Relaxed structures from a DFT study of an O vacancy in a stack of monoclinic HfO2(010) between Pt(111) electrodes

They can include metastable forms and reference structures, such as a clean host or a free molecule. Learned potentials proposed many of the starting structures, and made any amorphous part.

A periodic cell (Hf56O111Pt80), relaxed in r2SCAN:
247
Lattice="10.9768 0 0 3.1423 9.7328 0 -0.1696 0.1661 30.4492" pbc="T T T"
Pt 11.91 4.737 0.003
Pt 9.392 9.604 0.026
Pt 10.398 2.334 0.115
Pt 9.142 4.786 0.132
Pt 5.187 7.123 0.098
Pt 10.582 7.206 0.056
Pt 12.048 9.56 0.079
Pt 3.855 9.657 0.122
Pt 7.645 2.201 0.199
Pt 2.373 7.161 0.199
Pt 3.514 1.469 2.215
Pt 2.227 3.916 2.205
Pt 4.984 3.87 2.184
Pt 0.789 1.521 2.328
Pt 3.732 6.289 2.31
Pt 6.486 6.293 2.273
Pt 7.929 8.735 2.332
Pt 5.187 8.792 2.31
Pt 6.194 1.429 2.389
Pt 7.727 3.858 2.399
Pt 10.468 3.916 2.413
Pt 9.208 6.346 2.413
Pt 11.941 6.344 2.43
Pt 13.422 8.766 2.449
Pt 9.006 1.442 2.491
Pt 10.665 8.778 2.458
Pt 3.594 3.027 4.466
Pt 5.077 5.445 4.533
Pt 2.124 0.596 4.598
Pt 4.847 0.585 4.631
Pt 6.331 3.002 4.604
Pt 11.843 3.03 4.635
Pt 2.35 5.458 4.606
Pt 7.824 5.483 4.613
Pt 6.535 7.896 4.568
Pt 10.372 0.597 4.732
Pt 9.094 3.043 4.726
Pt 10.574 5.476 4.718
Pt 3.806 7.886 4.662
Pt 9.306 7.926 4.679
Pt 12.06 7.909 4.74
Pt 7.625 0.613 4.773
Pt 4.943 2.15 6.834
Pt 3.698 4.614 6.785
Pt 6.492 4.623 6.787
Pt 5.191 7.054 6.844
Pt 2.223 2.15 6.871
Pt 11.925 4.62 6.925
Pt 7.973 7.032 6.885
Pt 6.625 9.415 6.904
Pt 7.762 2.216 7.011
Pt 10.46 2.173 7.011
Pt 9.204 4.615 6.997
Pt 2.466 7.045 7.027
Pt 10.677 7.067 7.002
Pt 3.881 9.457 6.964
Pt 9.367 9.476 7.005
Pt 12.128 9.475 7.088
Pt 5.119 3.828 8.968
Pt 3.543 1.222 9.131
Pt 6.364 1.43 9.147
Pt 2.384 3.807 9.067
Pt 6.54 6.2 9.093
Pt 0.729 1.214 9.2
Pt 3.816 6.27 9.248
Pt 12.062 6.224 9.312
Pt 7.924 8.477 9.275
Pt 10.712 8.655 9.328
Pt 10.602 3.803 9.413
Pt 7.907 3.914 9.362
Pt 5.189 8.585 9.394
Pt 9.386 6.206 9.517
Pt 13.45 8.612 9.527
Pt 9.047 1.357 9.571
O 6.335 1.801 11.114
O 2.436 3.683 11.088
O 3.574 0.937 11.161
O 0.875 1.248 11.229
O 4.374 5.992 11.216
O 7.541 4.381 11.421
O 7.768 7.998 11.423
O 10.295 8.863 11.399
Hf 11.542 3.114 11.743
Hf 6.351 6.159 11.81
Hf 12.346 8.835 11.937
Hf 5.324 0.285 11.985
Hf 7.924 2.539 12.215
Hf 9.574 7 12.212
Hf 5.237 9.684 12.238
Hf 3.497 4.651 12.476
O 11.667 7.16 12.737
O 9.955 2.488 12.854
O 5.488 4.798 13.073
O 3.051 9.026 13.19
O 8.535 0.473 13.338
O 5.444 7.761 13.27
O 3.777 0.129 13.399
O 1.464 4.11 13.374
O 7.776 6.465 13.401
O 6.198 1.613 13.472
O 10.067 5.424 13.461
O 1.42 1.336 13.648
O 3.843 3.01 13.626
O 9.248 8.591 13.635
O 2.997 6.094 13.752
O 7.761 3.517 13.953
Hf 10.393 1.072 14.343
Hf 11.939 5.864 14.389
Hf 5.707 3.398 14.544
Hf 7.282 8.242 14.508
Hf 3.85 7.596 14.792
Hf 7.002 0.292 14.931
Hf 2.301 2.7 14.928
Hf 8.574 5.113 14.911
O 12.77 7.481 15.425
O 11.19 2.565 15.522
O 6.52 4.983 15.61
O 8.183 9.742 15.698
O 8.888 0.835 15.887
O 5.736 8.108 15.904
O 3.41 9.368 15.923
O 1.838 4.493 15.99
O 10.476 5.681 15.953
O 8.122 6.903 16.039
O 6.538 2.022 16.086
O 4.207 3.242 16.068
O 2.611 1.292 16.364
O 4.135 6.232 16.357
O 10.479 8.584 16.352
O 8.875 3.789 16.459
Hf 10.906 3.89 17.037
Hf 12.483 8.753 16.979
Hf 4.632 1.424 17.087
Hf 6.179 6.321 17.057
Hf 8.087 2.237 17.513
Hf 3.366 4.671 17.473
Hf 9.661 7.086 17.489
Hf 4.92 9.511 17.459
O 10.113 2.338 18.137
O 11.705 7.203 18.106
O 5.38 4.805 18.171
O 6.933 9.645 18.181
O 1.464 4.077 18.512
O 7.732 6.514 18.547
O 3.031 8.941 18.478
O 8.511 0.42 18.587
O 6.155 1.643 18.586
O 3.804 2.86 18.633
O 10.09 5.3 18.619
O 5.367 7.727 18.594
O 1.465 1.125 18.966
O 7.746 3.555 19.023
O 3.041 5.998 18.999
O 9.336 8.432 18.997
Hf 10.412 0.992 19.621
Hf 11.984 5.874 19.625
Hf 7.29 8.305 19.645
Hf 5.701 3.452 19.65
Hf 6.97 0.259 20.079
Hf 2.267 2.661 20.059
Hf 8.541 5.121 20.088
Hf 3.835 7.549 20.052
O 11.206 2.545 20.714
O 6.507 5.003 20.731
O 12.766 7.437 20.714
O 4.947 0.115 20.753
O 8.866 0.825 21.108
O 4.175 3.258 21.117
O 10.445 5.71 21.123
O 5.751 8.127 21.103
O 1.81 4.466 21.177
O 8.097 6.907 21.234
O 3.396 9.348 21.174
O 6.512 2.04 21.273
O 2.616 1.316 21.569
O 8.845 3.769 21.599
O 4.158 6.215 21.566
O 10.412 8.659 21.621
Hf 10.875 3.885 22.211
Hf 6.183 6.347 22.225
Hf 12.462 8.771 22.215
Hf 4.634 1.472 22.253
Hf 3.345 4.647 22.616
Hf 4.933 9.512 22.649
Hf 8.062 2.211 22.71
Hf 9.648 7.114 22.684
O 10.103 2.315 23.292
O 5.388 4.766 23.278
O 11.681 7.223 23.336
O 7.003 9.641 23.356
O 3.786 2.872 23.722
O 1.427 4.069 23.703
O 10.055 5.289 23.733
O 7.74 6.593 23.747
O 5.375 7.718 23.735
O 3.025 8.893 23.668
O 8.493 0.407 23.79
O 6.164 1.624 23.857
O 3.016 5.966 24.14
O 1.5 1.106 24.157
O 7.761 3.55 24.223
O 9.408 8.368 24.361
Hf 10.415 0.954 24.771
Hf 5.676 3.492 24.812
Hf 11.959 5.855 24.786
Hf 7.319 8.372 24.855
Hf 2.297 2.693 25.25
Hf 8.486 5.2 25.198
Hf 3.882 7.46 25.212
Hf 7.014 0.254 25.412
O 6.46 5.111 25.761
O 11.199 2.487 25.87
O 8.144 9.826 26.029
O 12.839 7.226 26.105
O 8.902 0.788 26.246
O 4.198 3.128 26.192
O 10.36 5.728 26.18
O 5.756 8.095 26.202
O 3.414 9.233 26.234
O 1.734 4.412 26.396
O 6.526 1.965 26.736
O 8.804 3.896 26.737
O 4.194 6.033 26.706
O 8.095 6.837 26.713
O 2.545 1.371 26.776
O 10.582 8.578 27.108
Hf 10.743 3.778 27.305
Hf 4.514 1.523 27.462
Hf 6.178 6.279 27.472
Hf 12.689 8.996 27.493
Hf 4.987 9.434 27.749
Hf 2.577 5.638 27.848
Hf 9.825 6.949 27.9
Hf 7.74 2.854 28.113
O 6.679 4.543 28.334
O 11.339 5.445 28.382
O 6.896 9.608 28.416
O 9.765 2.555 28.541
O 13.099 7.395 28.613
O 5.009 7.55 28.551
O 3.219 9.885 28.572
Pt 4.795 2.406 30.045
Pt 3.484 4.796 30.15
Pt 2.047 2.482 30.238
Pt 7.77 7.295 30.275
Pt 6.203 4.788 30.406
Pt 6.546 9.809 30.444
